Relaxed structures: Mo3Ba on amorphous Al2O3

The learned potential PET-MAD made the oxide and the electrode by melting and quenching. DFT then relaxed the atoms toward forces of 0.1 eV/Å.

A periodic stack of oxide and electrode (Al58Ba11Mo33O87), relaxed in r2SCAN:
189
Lattice="10.5 0 0 0 10.5 0 0 0 27.0252" pbc="T T T"
O 0.921 6.55 0.152
O 8.851 2.243 0.335
Al 1.652 2.773 0.371
O 3.368 2.219 0.545
O 8.872 8.152 0.547
Al 4.769 1.118 0.619
O 6.445 6.485 0.579
Al 8.362 9.919 0.551
O 9.149 5.644 0.657
O 0.37 3.837 1.033
O 2.066 9.304 1.114
Al 5.056 5.613 1.276
O 1.013 1.256 1.367
Al 0.228 5.486 1.476
O 3.366 6.116 1.513
Al 7.545 7.458 1.519
O 6.85 9.033 1.623
O 8.379 0.344 2.102
Al 8.815 2.042 2.073
O 5.595 1.013 2.18
O 7.53 3.164 2.66
O 5.704 4.941 2.711
Al 2.006 9.355 2.85
Al 6.77 10.251 2.893
O 0.888 6.051 2.986
Al 2.644 6.324 3.111
O 7.569 6.718 3.15
Al 0.908 1.16 3.16
Al 6.135 2.259 3.32
O 10.038 2.294 3.281
Al 7.614 4.836 3.413
O 0.352 9.867 3.445
O 2.629 0.381 3.487
O 2.642 7.966 3.79
O 9.286 4.786 4.08
O 3.224 5.056 4.17
O 5.987 9.146 4.197
O 6.973 1.016 4.293
O 4.916 2.97 4.341
Al 5.037 4.792 4.345
Al 6.581 7.48 4.442
Al 0.006 5.945 4.591
Al 10.278 3.125 4.858
O 1.208 1.897 4.955
O 6.803 4.578 4.991
O 5.188 6.512 4.973
Al 10.469 9.336 5.102
Al 2.443 0.682 5.242
O 0.369 7.558 5.294
O 0.801 4.577 5.502
Al 2.304 8.067 5.64
Al 5.202 9.877 5.698
Al 2.53 4.769 5.811
O 4.115 0.831 5.875
Al 7.731 1.084 5.912
O 8.869 2.587 5.881
O 7.525 7.534 5.925
O 1.596 9.715 5.858
O 9.049 10.054 5.899
Al 4.786 2.49 6.057
O 4.049 8.627 6.211
Al 7.593 3.777 6.356
O 2.773 6.465 6.437
O 3.696 3.746 6.601
Al 4.508 6.95 6.567
O 6.465 2.403 6.671
O 6.649 10.205 6.698
Al 7.959 9.008 6.871
O 7.999 4.976 7.542
Al 7.307 6.565 7.464
O 5.586 6.601 7.855
O 8.045 7.977 8.318
Ba 9.248 4.386 10.011
Ba 3.203 4.802 10.047
Ba 9.992 8.541 10.038
Ba 5.914 7.8 10.413
Ba 6.71 1.434 10.466
Ba 2.409 0.451 11.043
Mo 0.693 5.86 12.295
Mo 4.199 3.086 12.736
Mo 1.053 3.177 12.726
Mo 7.084 4.104 12.836
Mo 7.985 6.734 12.763
Mo 8.994 2.308 12.924
Mo 5.042 5.782 12.941
Mo 2.766 7.049 12.969
Mo 0.077 8.083 13.209
Mo 8.476 9.905 13.22
Mo 0.283 0.473 13.636
Mo 6.372 1.986 13.918
Mo 9.489 5.082 13.993
Ba 5.268 9.453 14.126
Mo 2.844 1.759 14.245
Mo 2.177 4.661 14.432
Mo 2.143 9.169 14.39
Mo 6.591 6.095 14.928
Mo 4.774 3.971 15.002
Mo 8.536 7.999 14.995
Mo 8.333 0.738 15.168
Mo 0.064 2.447 15.208
Mo 7.622 3.586 15.439
Mo 3.76 6.694 15.389
Mo 0.697 6.823 15.373
Mo 10.281 9.685 15.964
Mo 1.86 0.635 16.187
Mo 2.469 3.311 16.571
Mo 0.121 4.56 16.609
Mo 8.439 5.881 16.697
Mo 2.37 8.182 16.845
Mo 5.265 5.358 16.98
Mo 2.421 5.613 17.489
Mo 10.119 7.447 17.586
Ba 6.541 8.932 17.665
Ba 5.048 2.04 18.08
Ba 9.097 2.041 18.348
Al 7.397 5.834 19.026
O 6.894 0.665 19.248
O 2.651 5.471 19.531
O 10.178 7.619 19.79
Ba 1.394 9.723 19.766
Al 1.16 6.447 19.934
O 5.266 3.88 20.076
O 7.174 7.445 20.113
O 7.803 4.751 20.534
Al 3.962 4.961 20.521
Al 8.793 8.011 20.803
Al 7.14 0.228 20.89
O 0.393 5.088 21.002
Al 6.581 3.523 21.169
O 1.986 7.528 21.156
O 8.49 9.665 21.192
O 4.566 6.531 21.345
Al 5.841 7.846 21.257
O 5.575 9.674 21.468
Al 9.214 5.106 21.57
O 7.403 1.906 21.711
O 3.034 4.244 21.919
O 4.657 1.92 22.18
O 9.246 6.864 22.187
Al 1.338 4.596 22.434
Al 2.99 6.948 22.484
Al 4.497 0.166 22.573
O 9.262 3.785 22.664
O 6.599 7.277 22.731
O 6.094 4.052 22.785
O 2.733 0.493 22.907
Al 3.148 2.647 22.939
Al 8.475 2.34 23.164
Al 5.805 5.716 23.241
O 1.438 3.056 23.331
O 1.382 6.188 23.34
Al 10.442 7.273 23.479
O 3.29 8.475 23.528
Al 5.638 2.333 23.714
O 0.335 9.07 23.707
O 4.178 6.142 23.806
O 9.728 1.285 23.948
Al 2.029 9.712 23.908
O 5.424 0.448 24.057
Al 7.429 7.663 24.301
O 7.267 2.285 24.449
O 7.916 9.395 24.39
O 4.108 2.954 24.464
Al 0.355 2.592 24.648
Al 9.516 10.098 24.595
O 6.827 5.974 24.713
Al 4.302 7.593 24.739
O 9.321 7.153 24.903
O 5.837 8.3 25.115
O 10.079 3.941 25.335
Al 6.204 10.015 25.333
O 2.068 9.862 25.664
O 1.175 1.789 25.963
Al 4.065 3.315 26.232
O 3.379 7.441 26.218
Al 7.326 2.196 26.286
Al 6.572 5.318 26.261
O 9.876 10.147 26.377
O 7.261 0.333 26.488
O 7.566 3.988 26.479
O 2.479 4.256 26.476
O 5.577 2.267 26.578
Al 9.771 6.997 26.597
O 4.91 4.845 26.7
Al 3.183 9.12 26.827
O 4.636 10.085 26.767
Al 0.979 0.232 26.901
Al 9.318 3.926 26.865
Al 2.574 5.965 26.86

A periodic stack of oxide and electrode (Al58Ba11Mo33O87), relaxed in r2SCAN:
189
Lattice="10.5 0 0 0 10.5 0 0 0 27.3468" pbc="T T T"
O 6.744 7.816 0.066
Al 2.09 8.097 0.257
O 2.352 1.916 0.359
Al 8.233 1.48 0.46
O 3.971 8.184 0.537
Al 0.369 10.174 0.502
O 5.06 3.923 0.835
Al 6.868 4.533 0.825
O 0.084 3.371 0.898
Al 1.277 4.843 1.022
O 2.141 6.508 1.126
O 0.615 8.544 1.33
O 10.249 5.624 1.679
Al 7.064 7.596 1.8
Al 2.497 1.015 1.894
O 6.502 5.956 1.98
O 0.783 0.652 2.109
O 8.547 1.137 2.093
Al 9.536 4.039 2.142
O 7.798 3.964 2.217
Al 4.302 8.636 2.187
Al 4.074 3.783 2.299
Al 10.338 7.28 2.273
O 2.476 4.53 2.467
O 8.635 7.755 2.641
O 6.024 8.889 2.561
O 3.672 2.102 2.809
Al 2.508 6.276 2.8
O 3.299 9.974 2.836
Al 9.913 1.269 3.151
O 3.916 7.21 3.237
O 10 3.083 3.576
Al 6.953 4.975 3.596
O 1.067 6.912 3.58
O 4.959 4.414 3.717
O 8.795 5.567 4.158
Al 6.262 9.685 4.187
O 5.981 0.915 4.323
Al 4.374 1.676 4.376
Al 8.301 7.316 4.448
O 6.601 6.629 4.49
O 9.844 0.406 4.622
Al 4.933 7.092 4.739
Al 3.142 9.687 4.681
O 7.464 3.594 4.908
Al 9.221 4.006 4.899
O 4.804 8.915 4.981
O 7.647 9.051 4.979
O 3.167 0.829 5.324
Al 0.926 7.413 5.265
O 9.761 7.939 5.316
Al 4.134 4.32 5.433
Al 6.661 2.169 5.549
O 2.067 8.684 5.504
Al 9.237 9.675 5.615
O 4.962 2.771 5.672
O 4.235 5.992 5.883
O 2.607 3.595 6.142
O 10.115 4.006 6.365
O 1.295 6.255 6.476
Al 1.223 4.541 6.852
O 7.297 1.496 6.952
Al 2.769 1.798 6.966
O 9.345 9.8 7.337
Ba 3.178 7.812 7.841
Ba 8.6 3.109 8.348
Ba 6.89 9.993 8.483
Al 10.463 10.465 8.54
O 1.29 4.645 8.595
Ba 10.053 6.851 8.704
Mo 2.254 0.973 9.49
Ba 4.689 4.637 10.184
Mo 1.119 3.739 10.326
Mo 1.346 9.139 10.268
Mo 4.898 1.302 10.759
Mo 10.455 1.499 10.83
Mo 9.12 9.75 11.178
Mo 3.8 9.683 11.268
Mo 9.325 4.438 11.549
Mo 8.055 7.334 11.631
Mo 7.994 2.102 11.829
Mo 2.796 7.202 11.774
Mo 2.767 2.066 11.926
Mo 6.715 10.222 12.042
Mo 1.625 4.85 12.532
Mo 0.23 7.556 12.489
Mo 5.547 7.862 12.539
Mo 1.424 10.281 12.473
Mo 6.995 5.095 12.646
Mo 5.6 2.666 12.988
Mo 0.281 2.58 13.172
Mo 9.468 0.183 13.495
Mo 4.463 5.645 13.459
Mo 4.266 0.271 13.601
Mo 9.614 5.47 13.705
Mo 8.249 8.264 13.804
Mo 2.894 8.366 13.94
Mo 3.22 3.309 13.981
Mo 8.414 3.046 14.08
Mo 7.076 0.718 14.326
Mo 1.922 0.949 14.588
Mo 2.074 6.252 14.567
Mo 0.283 8.464 14.679
Mo 5.723 9.067 14.763
Ba 6.643 5.967 16.02
Ba 0.597 3.723 16.426
Ba 4.888 2.035 16.558
Ba 8.695 9.902 17.074
Ba 2.772 8.743 17.47
Al 2.362 1.368 18.987
Al 6.041 8.287 19.327
O 7.72 8.861 19.579
O 1.666 10.352 19.599
O 4.206 1.779 19.855
O 7.186 1.146 20.156
O 5.093 9.638 20.345
O 1.866 2.552 20.355
O 9.635 0.876 20.498
O 9.555 3.619 20.483
Al 5.487 0.837 20.599
Al 8.521 2.237 20.724
Al 8.337 10.046 20.697
O 5.345 7.175 20.772
O 3.924 4.638 20.935
Ba 9.229 6.46 20.892
Al 0.564 10.368 20.928
Al 3.505 2.938 20.981
Al 0.598 3.345 21.266
O 9.858 9.096 21.361
O 6.954 4.922 21.509
Al 5.342 5.555 21.475
Al 4.389 8.471 21.513
O 2.692 8.263 21.714
O 1.308 4.787 21.974
O 5.428 1.388 22.306
O 7.972 2.486 22.429
O 7.743 10.175 22.392
O 1.275 0.027 22.584
Al 2.993 4.784 22.726
O 7.985 7.648 22.682
O 3.444 2.984 22.785
Al 7.826 4.211 22.825
O 0.404 2.623 22.918
Al 1.683 8.797 23.028
Al 7.049 1.122 23.052
O 5.192 8.85 23.093
Al 9.104 9.052 23.126
O 4.626 5.542 23.173
O 9.354 4.92 23.352
Al 6.725 8.149 23.74
O 0.133 8.179 23.696
Al 0.592 1.139 23.843
Al 0.446 4.236 23.772
Al 4.588 2.084 23.875
O 9.59 0.222 24.177
O 2.036 5.036 24.262
Al 4.103 9.52 24.336
O 7.116 4.476 24.406
O 2.631 8.739 24.441
O 3.703 0.716 24.617
O 6.299 1.183 24.62
Al 5.449 5.209 24.756
O 7.941 8.872 24.917
O 6.298 6.916 24.991
O 4.839 3.435 25.198
Al 8.72 4.83 25.312
O 1.414 1.63 25.358
O 10.159 3.745 25.439
Al 0.109 7.737 25.411
O 9.31 6.559 25.545
O 5.158 9.198 25.709
Al 2.519 5.641 25.844
Al 8.952 10.237 25.778
O 4.255 6.079 25.986
Al 5.979 0.215 26.075
Al 7.735 7.138 26.096
O 1.571 7.13 26.155
Al 2.839 0.896 26.302
O 10.096 9.082 26.449
Al 5.096 7.612 26.559
Al 0.757 2.774 26.675
O 7.532 0.142 26.838
Al 5.348 2.804 26.815
O 1.903 4.338 26.819
O 7.623 5.355 26.776
O 4.733 1.153 26.927
O 9.85 1.035 26.999
O 2.099 9.941 27.198
O 7.102 2.786 27.269

A periodic stack of oxide and electrode (Al58Ba11Mo33O87), relaxed in r2SCAN:
189
Lattice="10.5 0 0 0 10.5 0 0 0 27.689" pbc="T T T"
O 8.578 8.277 0.101
O 0.576 10.166 0.419
O 8.529 1.542 0.529
O 6.268 10.388 0.483
O 6 7.25 0.617
Al 9.742 7.109 0.846
Al 6.901 8.735 0.814
Al 6.859 5.746 0.894
Al 10.037 0.878 1.145
Al 3.877 6.043 1.294
Al 2.013 8.939 1.289
Al 2.612 1.44 1.524
O 5.378 4.93 1.589
O 0.765 7.666 1.728
Al 7.353 0.762 1.86
O 8.365 6.363 1.854
O 0.893 1.628 2.144
O 3.485 7.738 2.052
O 3.528 2.768 2.183
O 2.715 10.308 2.29
O 2.638 5.268 2.405
O 6.388 2.094 2.46
Al 5.22 3.352 2.533
O 7.11 9.405 2.515
O 9.114 0.512 2.669
Al 1.516 6.526 2.962
Al 2.807 3.746 3.523
Al 8.775 6.176 3.541
O 10.498 5.895 3.555
Al 10.416 1.105 3.659
Al 3.95 8.06 3.757
Al 10.333 4.032 3.88
Al 2.562 0.199 4.029
O 4.51 4.091 4.08
Al 7.058 8.861 4.168
O 8.528 4.593 4.314
O 2.393 7.282 4.328
O 5.608 7.756 4.416
O 8.315 7.562 4.54
O 2.925 1.821 4.551
O 0.878 10.332 4.551
O 1.526 4.207 4.69
O 3.704 9.575 4.712
O 10.12 2.388 4.773
O 6.96 10.193 5.44
Al 4.75 4.448 5.803
O 5.504 2.442 6.031
Al 7.932 4.441 5.978
Al 3.786 2.005 6.107
O 6.318 5.221 6.115
O 4.072 6.223 6.113
Al 2.435 6.972 6.071
Al 5.655 7.029 6.155
Al 0.496 9.646 6.229
Al 8.762 7.245 6.312
Al 6.879 1.424 6.404
Al 9.961 2.154 6.542
Al 1.65 4.244 6.476
Al 3.602 9.591 6.535
O 8.178 2.698 6.559
O 3.343 3.651 6.648
O 10.001 8.331 6.72
O 2.088 8.687 6.688
O 8.894 5.598 6.859
O 7.176 7.761 6.902
O 10.268 0.519 7.02
O 1.525 5.887 7.017
O 4.955 8.631 7.023
O 3.495 0.669 7.131
Al 6.557 9.408 7.058
O 0.539 3.241 7.331
O 6.828 0.412 7.889
Ba 0.856 7.457 9.071
Ba 8.096 5.013 9.544
Ba 9.157 0.045 9.662
Ba 1.696 3.359 9.915
Ba 5.326 0.881 10.478
Ba 4.527 6.068 11.026
Mo 9.145 7.5 12.003
Mo 10.018 4.603 12.22
Mo 1.056 6.57 12.247
Mo 8.592 2.342 12.291
Mo 0.456 1.354 12.475
Mo 6.811 8.03 12.849
Mo 3.031 2.434 12.938
Mo 5.344 3.436 12.948
Mo 8.142 10.369 12.901
Mo 7.42 5.546 13.09
Mo 0.04 9.264 13.2
Mo 2.537 4.825 13.61
Ba 3.948 9.367 13.662
Mo 6.39 1.436 14.014
Mo 0.583 3.097 14.181
Mo 7.985 3.506 14.42
Mo 5.364 5.587 14.432
Mo 9.945 5.7 14.449
Mo 1.294 7.513 14.65
Mo 8.606 8.041 14.564
Mo 1.385 0.309 14.817
Mo 9.229 1.226 15.009
Mo 3.279 6.366 15.657
Mo 7.275 10.165 15.665
Mo 6.232 7.527 15.835
Ba 4.121 2.68 16.122
Mo 7.797 5.687 16.122
Mo 1.31 4.874 16.163
Mo 10.122 9.481 16.181
Mo 0.84 1.798 16.645
Mo 9.485 3.721 16.665
Mo 10.053 6.775 16.863
Mo 7.617 2.053 17.024
Mo 8.171 8.439 17.401
Ba 2.702 9.098 17.845
Mo 9.428 0.774 17.938
Ba 5.57 5.345 18.683
Ba 0.773 4.854 19.442
Al 8.504 9.47 20.08
O 9.654 0.506 20.158
Al 8.18 1.8 20.265
O 10.205 8.65 20.556
O 2.356 9.365 20.584
O 7.257 0.234 20.865
O 6.901 3.125 20.882
O 6.731 5.722 20.947
O 3.05 6.226 20.923
Al 0.693 10.088 21.019
O 4.681 1.058 21.067
O 5.097 8.447 21.137
O 1.343 1.517 21.17
O 9.293 3.06 21.238
O 9.534 5.735 21.278
Al 3.241 8.006 21.299
O 3.652 3.337 21.388
Al 8.053 4.563 21.439
Al 3.04 1.569 21.534
Al 5.722 10.155 21.534
Al 5.379 2.666 21.551
Al 6.453 7.3 21.606
Al 9.561 7.479 21.627
O 7.942 8.213 21.579
Al 0.311 2.688 22.04
Al 2.874 4.853 22.035
O 1.117 4.348 22.314
O 0.7 9.86 22.826
O 2.961 7.825 23.034
Al 10.183 5.4 23.139
O 0.041 7.166 23.12
O 3 1.104 23.243
O 8.312 4.98 23.239
O 5.447 2.568 23.311
O 6.004 6.968 23.319
O 5.462 10.178 23.305
O 3.798 5.131 23.556
O 0.343 2.123 23.712
Al 4.24 6.875 23.839
Al 1.425 0.561 23.942
Al 1.242 8.285 23.97
Al 4.577 1.151 24.122
Al 7.144 5.876 24.274
Al 4.841 3.866 24.415
O 0.04 4.874 24.881
Al 5.681 9.28 24.869
O 2.04 9.646 24.893
O 6.012 4.888 25.08
O 3.888 2.616 25.206
Al 0.241 2.989 25.301
O 1.923 6.921 25.27
O 4.547 7.88 25.296
O 7.254 9.03 25.431
O 8.334 6.506 25.467
O 4.925 0.212 25.633
O 10.309 8.811 25.622
O 1.213 1.291 25.841
Al 8.675 8.252 25.942
O 9.181 3.224 26.119
Al 2.64 2.298 26.349
Al 9.128 5.086 26.271
Al 1.398 5.544 26.298
O 1.627 3.742 26.378
Al 3.166 7.6 26.357
Al 1.101 9.812 26.406
O 6.2 2.403 26.989
Al 5.277 0.983 27.172
Al 7.818 2.87 27.236
O 10.385 5.962 27.296
O 2.493 8.889 27.306
O 3.062 6.123 27.384
O 7.81 4.677 27.55
O 3.445 1.389 27.646

A periodic stack of oxide and electrode (Al58Ba11Mo33O87), relaxed in r2SCAN:
189
Lattice="10.5 0 0 0 10.5 0 0 0 27.151" pbc="T T T"
Al 4.117 1.534 0.029
O 8.598 5.039 0.148
O 7.625 2.419 0.371
Al 4.538 4.729 0.53
O 8.096 10.278 0.618
O 5.007 2.953 0.697
Al 7.431 6.344 0.746
O 5.592 6.086 0.833
O 2.816 4.725 0.975
O 3.344 8.019 1.094
O 4.13 0.298 1.29
O 0.303 5.761 1.391
Al 1.758 6.989 1.357
Al 5.168 7.878 1.398
O 7.071 8.021 1.488
Al 2.436 9.599 1.474
Al 0.398 1.514 1.584
Al 6.473 2.739 1.749
O 1.279 2.907 2.023
O 1.049 8.518 2.126
O 1.723 0.514 2.22
Al 8.067 0.244 2.279
O 8.151 6.103 2.417
O 6.532 1.127 2.537
O 9.53 1.198 2.626
Al 1.878 4.486 2.606
Al 5.037 0.185 2.805
O 6.387 4.061 2.809
Al 9.812 5.687 2.856
O 2.328 6.205 2.91
O 5.14 8.939 2.965
Al 7.983 7.846 3.094
Al 2.399 1.864 3.277
O 8.298 9.522 3.418
O 3.074 3.518 3.607
O 0.354 4.646 3.814
O 4.906 6.502 3.788
O 3.942 1.021 3.876
O 9.697 7.202 3.893
Al 0.51 8.454 3.869
Al 6.246 5.323 4.053
Al 10.057 0.77 4.291
Al 3.194 6.7 4.428
O 1.157 1.532 4.515
O 7.129 7.43 4.63
O 2.016 8.087 4.643
Al 5.504 8.267 4.67
O 10.428 9.706 4.997
O 7.745 5.048 5.142
O 8.715 1.488 5.206
Al 3.694 3.889 5.237
O 5.794 10.043 5.298
O 5.38 4.363 5.417
Al 0.825 4.743 5.54
O 2.585 5.277 5.509
Al 8.71 6.639 5.519
Al 4.436 0.952 5.622
O 4.148 7.855 5.768
Al 7.217 0.54 5.854
Al 6.915 3.553 5.94
O 6.072 1.901 5.956
O 3.335 2.411 6.13
Al 1.714 1.549 6.22
Al 2.644 8.752 6.175
O 2.952 0.008 6.305
O 10.232 5.866 6.272
O 0.619 3.223 6.418
Al 9.565 2.312 6.645
O 9.162 7.986 6.607
Al 9.764 9.692 6.912
O 0.187 0.913 7.025
O 8.162 3.228 7.161
O 8.117 10.463 7.234
O 1.67 7.893 7.361
Al 10.492 7.132 7.594
Ba 3.175 6.756 9.178
Mo 8.569 10.302 9.372
Ba 7.392 3.973 9.539
Mo 0.164 8.989 9.678
Ba 5.177 0.031 10.03
Ba 0.745 2.157 10.062
Mo 9.714 6.78 10.285
Mo 7.99 8.506 10.929
Mo 8.129 0.957 11.58
Mo 2.442 9.295 11.68
Mo 1.079 6.985 11.886
Mo 10.162 10.022 11.891
Mo 9.39 4.873 11.992
Ba 3.965 3.757 12.278
Mo 7.403 6.251 12.348
Mo 5.341 7.638 12.794
Mo 9.573 2.44 13.124
Mo 4.115 9.981 13.143
Mo 9.544 7.684 13.236
Mo 7.217 9.28 13.35
Mo 1.721 0.778 13.431
Mo 0.88 5.033 13.541
Mo 3.019 7.153 13.595
Mo 6.576 1.182 13.715
Mo 7.263 3.911 13.678
Mo 1.244 8.975 14.198
Mo 9.559 0.175 14.365
Mo 5.377 5.722 14.601
Mo 1.018 2.79 14.671
Mo 9.011 5.412 14.791
Mo 2.815 5.265 15.242
Mo 7.191 7.209 15.155
Mo 8.567 2.599 15.554
Mo 7.457 0.138 15.711
Mo 0.978 6.861 15.664
Mo 9.258 8.449 15.767
Ba 4.338 2.292 15.902
Ba 4.27 8.689 16.243
Mo 10.339 4.01 16.606
Mo 9.662 6.415 17.228
Ba 0.716 0.721 17.54
Ba 6.844 4.67 17.727
Ba 2.429 5.577 18.715
Ba 7.81 9.779 18.946
O 10.378 5.872 19.195
Al 9.678 4.131 19.345
O 10.348 0.108 20.229
O 8.163 4.65 20.186
O 2.683 0.112 20.261
Al 10.088 7.125 20.363
O 8.57 7.936 20.607
O 1.198 7.975 20.586
O 7.876 1.44 20.736
Al 1.273 9.73 20.749
O 10.416 2.98 20.879
Al 9.564 1.392 21.143
O 4.897 2.01 21.208
O 2.097 5.205 21.305
Al 3.397 1.125 21.438
O 6.197 6.577 21.515
Al 7.289 5.07 21.596
Al 6.597 2.019 21.714
Al 1.23 3.767 21.844
O 10.396 6.303 21.854
O 2.645 2.662 22.026
Al 1.703 6.791 22.017
Al 7.64 7.586 22.026
O 6.357 3.727 22.143
Al 4.357 3.416 22.34
O 3.437 7.641 22.314
O 1.512 9.795 22.568
Al 4.858 6.601 22.719
O 9.407 0.58 22.873
O 3.952 0.207 22.97
O 4.173 5.019 23.016
O 8.155 6.027 22.984
O 7.466 8.821 23.154
Al 3.122 9.166 23.153
O 6.586 1.051 23.251
O 0.28 4.123 23.374
Al 10.112 5.858 23.497
Al 0.398 0.105 23.668
Al 7.87 10.402 23.656
O 1.14 6.98 23.805
O 4.715 2.852 24.041
Al 5.011 1.146 24.096
O 5.739 6.454 24.263
O 0.927 1.571 24.556
Al 5.088 4.64 24.607
Al 0.057 3.115 24.801
Al 7.493 6.228 24.826
O 3.139 8.633 24.849
O 9.405 5.884 25.107
O 0.568 9.623 25.107
Al 1.416 8.018 25.226
O 8.976 2.598 25.413
O 6.778 4.545 25.361
O 7.891 10.354 25.425
O 4.632 0.568 25.727
O 3.933 4.599 25.971
Al 1.303 0.666 26.098
O 0.74 4.173 26.105
Al 3.97 9.414 26.234
Al 7.96 3.714 26.341
O 7.62 7.329 26.285
Al 8.603 1.074 26.584
O 2.526 2.102 26.647
Al 2.385 3.878 26.614
Al 10.299 5.668 26.723
O 1.119 7.037 26.666
Al 7.249 9.016 26.799
O 5.452 8.834 26.945
O 2.357 9.966 26.872
O 10.391 1.093 27.111

A periodic stack of oxide and electrode (Al58Ba11Mo33O87), relaxed in r2SCAN:
189
Lattice="10.5 0 0 0 10.5 0 0 0 25.911" pbc="T T T"
O 10.257 10.184 0.012
O 7.741 8.597 0.126
Al 10.18 3.413 0.401
O 7.17 6.025 0.74
Al 0.25 6.496 0.798
O 1.96 6.466 0.976
O 9.291 1.984 1.133
O 1.508 3.357 1.094
O 4.664 1.766 1.31
O 4.218 4.686 1.257
Al 7.494 1.878 1.417
O 6.746 3.515 1.363
O 10.034 4.985 1.394
O 2.63 9.509 1.361
Al 10.103 0.456 1.593
Al 5.088 10.416 1.575
O 6.846 0.229 1.706
Al 7.401 9.039 1.844
O 0.157 7.912 1.92
Al 5.114 3.317 2.046
O 5.638 8.606 1.986
Al 2.972 5.605 2.114
O 1.071 1.076 2.232
Al 1.923 8.168 2.262
Al 7.145 6.021 2.546
O 9.015 9.893 2.686
Al 1.595 2.867 2.804
O 7.963 7.594 2.819
Al 2.506 0.242 2.905
O 3.236 7.188 2.933
Al 9.752 4.724 3.13
O 4.28 10.476 3.171
O 7.797 2.02 3.317
Al 4.864 7.704 3.311
O 8.037 4.747 3.384
Al 9.606 7.936 3.352
O 2.365 4.601 3.453
O 5.642 6.11 3.454
O 0.061 3.253 3.615
O 5.523 3.447 3.742
O 1.625 9.38 3.719
O 2.694 1.871 3.764
O 10.18 6.237 3.852
Al 8.246 0.493 4.036
Al 7.399 3.422 4.483
O 4.851 8.573 4.845
Al 5.08 10.328 4.752
O 9.874 0.538 4.896
Al 5.093 4.783 4.86
O 6.839 10.435 4.89
Al 10.253 2.29 5.12
O 9.996 8.32 5.098
Al 0.635 9.711 5.191
Al 2.512 5.059 5.259
Al 2.883 2.107 5.5
O 3.963 6.089 5.486
O 8.75 2.984 5.616
Al 10.209 6.516 5.599
O 3.625 3.703 5.718
O 6.539 4.454 5.804
O 3.953 0.669 5.907
O 1.223 2.39 6.036
O 1.205 5.797 6.119
Al 4.716 7.508 6.265
O 8.904 6.073 6.592
O 6.332 7.093 6.626
O 1.546 9.771 6.633
Al 7.224 5.645 7.105
Ba 7.914 9.01 7.085
Al 3.142 10.16 7.331
O 3.854 8.478 7.433
Ba 9.695 3.737 8.081
Ba 5.052 3.072 8.27
Ba 1.616 7.219 8.646
Mo 4.582 8.892 9.527
Mo 7.111 5.093 9.878
Ba 1.46 0.872 10.263
Mo 7.18 10.351 10.327
Mo 6.717 7.595 10.386
Mo 9.247 8.941 10.395
Mo 7.441 2.542 10.567
Mo 4.977 0.59 10.834
Mo 9.017 6.277 10.963
Mo 4.764 6.147 11.314
Mo 3.142 8.51 11.434
Mo 5.622 3.564 11.936
Mo 0.604 8.465 12.001
Mo 9.094 0.961 12.153
Mo 5.523 8.963 12.208
Mo 8.508 3.992 12.335
Ba 1.682 4.625 12.287
Mo 8.277 8.82 12.692
Mo 6.809 6.224 12.843
Mo 6.753 0.976 12.905
Mo 9.651 6.702 13.364
Mo 4.014 7.135 13.591
Ba 3.429 0.557 14.08
Mo 4.711 4.814 14.113
Mo 10.356 9.778 14.131
Mo 1.359 7.669 14.246
Mo 9.137 2.222 14.264
Mo 6.748 3.365 14.25
Mo 6.227 8.741 14.678
Mo 7.914 0.095 14.915
Mo 8.626 4.917 15.094
Mo 6.388 6.156 15.481
Mo 8.972 7.981 15.506
Ba 1.886 3.742 16.32
Mo 10.261 6.076 16.444
Ba 3.301 8.021 16.948
Mo 7.072 8.535 16.976
Mo 7.87 6.363 17.657
Ba 6.434 3.075 17.84
Ba 10.122 10.469 17.773
O 2.713 3.565 18.841
Al 10.095 4.981 18.794
Al 2.866 5.375 18.981
O 6.897 5.249 19.077
O 8.534 1.831 19.182
O 3.902 8.79 19.424
O 6.962 9.829 19.585
O 0.143 3.523 19.737
Al 8.159 8.32 19.697
O 9.917 8.65 19.817
O 1.881 6.862 19.879
Al 7.402 0.946 20.194
O 0.876 1.214 20.171
Al 1.919 2.871 20.22
Al 5.394 9.216 20.181
O 4.146 5.397 20.285
Al 5.833 5.888 20.271
O 9.95 5.778 20.45
O 6.019 1.913 20.54
Al 9.773 1.988 20.478
Al 0.287 7.328 20.551
O 5.882 7.609 20.742
Al 3.042 7.913 20.681
O 3.032 1.71 21.225
O 8.765 0.587 21.313
Al 1.837 0.433 21.423
O 2.004 9.175 21.41
O 1.912 4.287 21.49
Al 0.117 4.498 21.525
O 8.082 8.28 21.619
O 4.946 10.209 21.576
Al 4.732 1.834 21.745
O 10.028 2.875 21.99
O 6.476 5.594 21.969
Al 3.444 5.068 22.063
O 3.478 7.006 22.132
O 4.66 3.629 22.274
Al 6.746 7.335 22.375
O 0.382 7.356 22.4
Al 8.628 9.758 22.421
Al 6.213 4.143 22.911
O 1.06 0.234 23.015
O 7.516 2.997 23.049
Al 1.163 8.874 23.016
O 9.856 5.007 23.11
Al 5.518 10.002 23.206
O 7.247 10.283 23.406
O 5.144 1.259 23.524
Al 9.59 6.675 23.529
O 5.509 8.237 23.473
Al 9.322 3.283 23.583
O 9.757 9.125 23.631
O 3.372 5.462 23.919
O 7.777 6.942 23.901
Al 3.866 7.264 23.876
Al 7.45 1.46 23.962
O 9.193 1.45 24.089
O 2.554 8.621 24.287
Al 0.322 0.925 24.499
O 6.016 4.52 24.657
O 0.575 2.832 24.775
O 3.806 3.085 25.132
O 10.098 7.153 25.231
O 2.05 0.88 25.302
Al 4.952 1.667 25.335
O 8.816 3.939 25.263
Al 4.363 4.921 25.286
Al 6.656 7.235 25.35
Al 9.345 8.805 25.309
O 4.892 6.79 25.367
O 6.754 1.752 25.536
Al 2.189 2.626 25.537
Al 2.886 9.855 25.565
O 4.609 10.322 25.655
Al 7.274 4.425 25.872
